Relaxed structures from a DFT study of the etch step (*O)2Si(OH)2 + H3PO4(g) → (*O)Si(OH)2(OPO(OH)2) + *OH (H3PO4 breaking the Si-O back bond; once the site has reacted with 1 H2O) on α-cristobalite SiO2(101) with 4.9 single silanols per nm²

They can include metastable forms and reference structures, such as a clean host or a free molecule. Learned potentials proposed many of the starting structures, and made any amorphous part.

A slab (18 H, 65 O and 32 Si atoms), relaxed in r2SCAN+rVV10 with the first 40 atoms held:
115
Lattice="12.8567 0 0 -2.0524 12.6918 0 0 0 27.5" pbc="T T F"
H 7.08 2.814 6
H 3.353 5.987 6
H -0.375 9.16 6
H 8.755 12.333 6
H 1.73 0.184 6.474
H 10.859 3.357 6.474
H 7.132 6.53 6.474
H 3.405 9.703 6.474
O 5.86 1.102 7.332
O 2.133 4.275 7.332
O 11.262 7.448 7.332
O 7.535 10.621 7.332
Si 6.589 2.542 7.355
Si 2.862 5.715 7.355
Si -0.866 8.888 7.355
Si 8.264 12.061 7.355
Si 2.254 0.295 7.843
O 9.267 0.518 7.773
Si 11.383 3.467 7.843
O 5.539 3.691 7.773
Si 7.656 6.64 7.843
O 1.812 6.864 7.773
Si 3.929 9.813 7.843
O 10.941 10.037 7.773
O 0 2.816 7.898
O 9.129 5.989 7.898
O 5.402 9.162 7.898
O 1.675 12.335 7.898
Si 5.232 0.017 8.345
O 2.383 1.84 8.29
Si 1.505 3.19 8.345
O 11.512 5.013 8.29
Si 10.634 6.363 8.345
O 7.785 8.186 8.29
Si 6.907 9.536 8.345
O 4.058 11.358 8.29
O 7.806 2.577 8.414
O 4.078 5.75 8.414
O 0.351 8.923 8.414
O 9.481 12.096 8.414
Si 9.104 1.717 8.854
O 10.405 2.672 8.865
Si 5.378 4.893 8.852
O 6.679 5.847 8.862
Si 1.65 8.066 8.855
O 2.953 9.02 8.861
Si 10.782 11.238 8.855
O -0.774 12.196 8.86
O 5.27 0.656 9.826
O 1.508 3.849 9.815
O 10.632 7.015 9.821
O 6.951 10.166 9.824
O 8.896 1.117 10.348
O 5.197 4.31 10.351
O 1.453 7.506 10.355
O 10.614 10.675 10.359
H 5.279 11.926 11.011
O -0.034 2.275 11.244
Si 0.797 3.664 11.246
Si 6.22 9.938 11.243
Si 4.546 0.522 11.261
O 9.037 5.511 11.27
Si 9.923 6.868 11.259
O 5.476 8.503 11.276
O 1.756 11.778 11.316
O 3.46 1.712 11.468
O -0.189 4.906 11.543
O 5.099 11.092 11.46
O 8.976 8.138 11.558
Si 9.349 1.465 11.876
Si 5.626 4.531 11.896
Si 1.9 7.75 11.896
Si 11.053 10.963 11.895
O 9.522 3.059 12.064
O 10.794 0.829 12.196
O 7.095 3.929 12.211
O 3.363 7.129 12.161
O 2.016 9.319 12.245
O -0.333 10.383 12.205
O -1.718 12.544 12.199
O 5.72 6.089 12.277
O 5.664 0.741 12.387
Si 12.349 1.213 12.383
O 1.953 3.678 12.383
Si 8.643 4.379 12.363
O 11.076 6.84 12.396
Si 4.915 7.483 12.411
O 7.351 10.042 12.397
Si 1.23 10.716 12.428
Si 3.258 2.771 12.684
Si -0.443 5.989 12.724
Si 8.705 9.221 12.737
O 4.568 3.723 12.824
O 0.82 6.993 12.836
O 9.969 10.225 12.844
O 8.249 0.828 12.86
Si 6.791 0.639 13.547
O -0.238 1.871 13.847
O 8.914 4.937 13.863
O 5.113 8.146 13.875
H 5 11.155 13.886
O 1.481 11.354 13.904
O 2.895 2.01 14.075
O -0.795 5.229 14.12
O 8.361 8.482 14.143
H 0.672 1.806 14.169
H 9.833 4.93 14.164
H 6.016 8.209 14.213
H 2.386 11.318 14.245
H 3.367 1.207 14.317
H -0.36 4.391 14.31
O 4.603 11.912 14.326
H 6.263 2.637 14.379
H 8.906 7.745 14.432
O 6.484 1.751 14.677

A molecule (3 H, 4 O and 1 P atoms), relaxed in r2SCAN+rVV10:
8
pbc="F F F"
P -0.029 -0.002 0.147
O -0.314 0.007 1.579
O -0.574 -1.247 -0.67
O 1.503 0.01 -0.26
O -0.606 1.215 -0.689
H -1.417 -1.555 -0.321
H 2.041 -0.456 0.388
H -0.603 2.028 -0.175

A slab (21 H, 69 O, 1 P and 32 Si atoms), relaxed in r2SCAN+rVV10 with the first 40 atoms held:
123
Lattice="12.8567 0 0 -2.0524 12.6918 0 0 0 27.5" pbc="T T F"
H 7.08 2.814 6
H 3.353 5.987 6
H -0.375 9.16 6
H 8.755 12.333 6
H 1.73 0.184 6.474
H 10.859 3.357 6.474
H 7.132 6.53 6.474
H 3.405 9.703 6.474
O 5.86 1.102 7.332
O 2.133 4.275 7.332
O 11.262 7.448 7.332
O 7.535 10.621 7.332
Si 6.589 2.542 7.355
Si 2.862 5.715 7.355
Si -0.866 8.888 7.355
Si 8.264 12.061 7.355
Si 2.254 0.295 7.843
O 9.267 0.518 7.773
Si 11.383 3.467 7.843
O 5.539 3.691 7.773
Si 7.656 6.64 7.843
O 1.812 6.864 7.773
Si 3.929 9.813 7.843
O 10.941 10.037 7.773
O 0 2.816 7.898
O 9.129 5.989 7.898
O 5.402 9.162 7.898
O 1.675 12.335 7.898
Si 5.232 0.017 8.345
O 2.383 1.84 8.29
Si 1.505 3.19 8.345
O 11.512 5.013 8.29
Si 10.634 6.363 8.345
O 7.785 8.186 8.29
Si 6.907 9.536 8.345
O 4.058 11.358 8.29
O 7.806 2.577 8.414
O 4.078 5.75 8.414
O 0.351 8.923 8.414
O 9.481 12.096 8.414
Si 5.374 4.894 8.842
Si 9.1 1.721 8.856
O 10.411 2.664 8.868
O 6.68 5.842 8.863
Si 1.65 8.065 8.856
O 2.952 9.022 8.86
Si 10.78 11.238 8.86
O -0.772 12.192 8.863
O 5.273 0.637 9.834
O 1.558 3.784 9.843
O 10.692 6.992 9.83
O 6.957 10.164 9.826
O 5.117 4.311 10.319
O 8.848 1.177 10.366
O 1.459 7.505 10.356
O 10.583 10.707 10.374
H 5.266 11.822 11.018
O 9.141 5.364 11.162
O 5.523 8.431 11.234
Si 4.56 0.447 11.266
O 0.014 2.191 11.279
Si 0.865 3.575 11.278
Si 9.997 6.737 11.263
Si 6.266 9.866 11.254
O 1.802 11.688 11.299
O 3.459 1.61 11.515
O -0.109 4.822 11.55
O 5.146 11.014 11.529
O 9.016 7.978 11.579
Si 5.64 4.488 11.834
Si 9.331 1.43 11.899
Si 1.924 7.699 11.899
Si 11.032 10.904 11.922
O 7.108 3.835 11.96
O 10.774 0.738 12.086
O 3.4 7.084 12.118
O -0.333 10.339 12.146
O 9.511 2.995 12.275
Si 8.605 4.345 12.307
O 5.773 6.034 12.265
O 2.021 9.261 12.299
O -1.766 12.468 12.349
O 5.689 0.656 12.387
Si 12.304 1.148 12.376
O 11.117 6.66 12.431
Si 4.954 7.422 12.377
O 7.409 9.916 12.394
Si 1.223 10.656 12.416
O 1.976 3.512 12.46
Si 3.347 2.691 12.727
O 4.603 3.703 12.79
Si -0.364 5.868 12.77
O 0.867 6.917 12.835
Si 8.741 9.062 12.753
O 8.28 0.709 12.883
O 9.993 10.088 12.854
Si 6.815 0.531 13.528
O 8.668 5.132 13.716
O 5.142 8.108 13.835
O 12.418 1.826 13.871
H -0.18 2.757 13.949
H 4.895 11.039 13.901
O 1.401 11.34 13.883
O -0.438 5.026 14.145
O 8.421 8.286 14.143
O 3.384 1.951 14.174
H 8.647 7.346 14.176
H 6.04 8.154 14.188
H 2.978 1.081 14.258
H 2.29 11.336 14.262
O 4.586 11.834 14.348
H 9.213 4.741 14.448
O 6.598 1.754 14.598
H 11.596 4.828 14.631
H 5.695 2.093 14.674
H 11.097 1.602 14.901
O 10.257 1.517 15.421
O 10.238 4.083 15.494
H 7.727 2.338 15.706
P 9.835 2.815 16.171
O 8.315 2.661 16.436
O 10.489 2.713 17.603
H 10.67 3.577 17.988

A slab (21 H, 69 O, 1 P and 32 Si atoms), relaxed in r2SCAN+rVV10 with the first 40 atoms held:
123
Lattice="12.8567 0 0 -2.0524 12.6918 0 0 0 27.5" pbc="T T F"
H 7.08 2.814 6
H 3.353 5.987 6
H -0.375 9.16 6
H 8.755 12.333 6
H 1.73 0.184 6.474
H 10.859 3.357 6.474
H 7.132 6.53 6.474
H 3.405 9.703 6.474
O 5.86 1.102 7.332
O 2.133 4.275 7.332
O 11.262 7.448 7.332
O 7.535 10.621 7.332
Si 6.589 2.542 7.355
Si 2.862 5.715 7.355
Si -0.866 8.888 7.355
Si 8.264 12.061 7.355
Si 2.254 0.295 7.843
O 9.267 0.518 7.773
Si 11.383 3.467 7.843
O 5.539 3.691 7.773
Si 7.656 6.64 7.843
O 1.812 6.864 7.773
Si 3.929 9.813 7.843
O 10.941 10.037 7.773
O 0 2.816 7.898
O 9.129 5.989 7.898
O 5.402 9.162 7.898
O 1.675 12.335 7.898
Si 5.232 0.017 8.345
O 2.383 1.84 8.29
Si 1.505 3.19 8.345
O 11.512 5.013 8.29
Si 10.634 6.363 8.345
O 7.785 8.186 8.29
Si 6.907 9.536 8.345
O 4.058 11.358 8.29
O 7.806 2.577 8.414
O 4.078 5.75 8.414
O 0.351 8.923 8.414
O 9.481 12.096 8.414
Si 5.376 4.894 8.846
Si 1.652 8.065 8.849
Si 9.103 1.718 8.861
O 10.408 2.668 8.869
O 6.681 5.844 8.862
O 2.951 9.026 8.859
Si 10.782 11.234 8.852
O -0.777 12.196 8.863
O 5.26 0.655 9.824
O 1.483 3.829 9.828
O 10.674 7.012 9.819
O 6.967 10.19 9.815
O 5.156 4.313 10.332
O 1.479 7.477 10.336
O 10.608 10.634 10.341
O 8.902 1.156 10.385
H 5.201 11.839 10.96
O 5.567 8.473 11.246
Si 6.285 9.917 11.25
Si 4.562 0.531 11.276
O -0.031 2.275 11.311
Si 0.81 3.668 11.284
O 9.122 5.482 11.261
Si 9.998 6.843 11.269
O 1.774 11.792 11.356
O 3.5 1.725 11.523
O 5.156 11.056 11.519
O -0.166 4.905 11.615
O 9.021 8.097 11.553
Si 9.365 1.483 11.91
Si 5.665 4.518 11.853
Si 1.975 7.742 11.856
Si 11.085 10.897 11.868
O 7.13 3.86 12.025
O 3.44 7.109 12.093
O -0.295 10.323 12.142
O -1.701 12.489 12.136
O 9.549 3.06 12.187
O 5.819 6.072 12.244
O 2.105 9.32 12.157
O 5.747 0.723 12.338
O 10.803 0.822 12.252
Si 8.63 4.39 12.343
Si 12.38 1.146 12.373
O 1.973 3.644 12.404
O 11.139 6.832 12.411
Si 4.989 7.452 12.374
O 7.422 10.018 12.395
Si 1.261 10.671 12.414
Si 3.317 2.813 12.721
Si 8.758 9.164 12.744
O 4.605 3.779 12.817
Si -0.358 6.023 12.79
O 0.904 7.031 12.823
O 10.02 10.175 12.849
O 8.318 0.833 12.976
Si 6.789 0.6 13.555
H 4.841 11.094 13.675
O 8.789 5.078 13.798
O 5.161 8.122 13.839
O -0.164 1.676 13.903
O 1.447 11.207 13.929
O 3.021 2.093 14.148
O 8.42 8.398 14.135
H 0.767 1.741 14.166
H 6.058 8.196 14.189
O -0.444 5.38 14.26
H 8.815 7.531 14.285
H 2.346 11.262 14.277
O 4.613 11.829 14.255
H 11.665 4.832 14.524
H 9.362 0.692 14.553
H 8.648 4.473 14.558
O 6.394 1.696 14.66
H 3.775 1.809 14.675
H 11.7 2.495 14.795
H 7.091 2.247 15.071
O 11.017 3.073 15.257
O 9.794 0.852 15.415
O 8.521 3.078 15.597
P 9.787 2.354 15.878
O 10.149 2.27 17.407
H 9.403 2.02 17.963
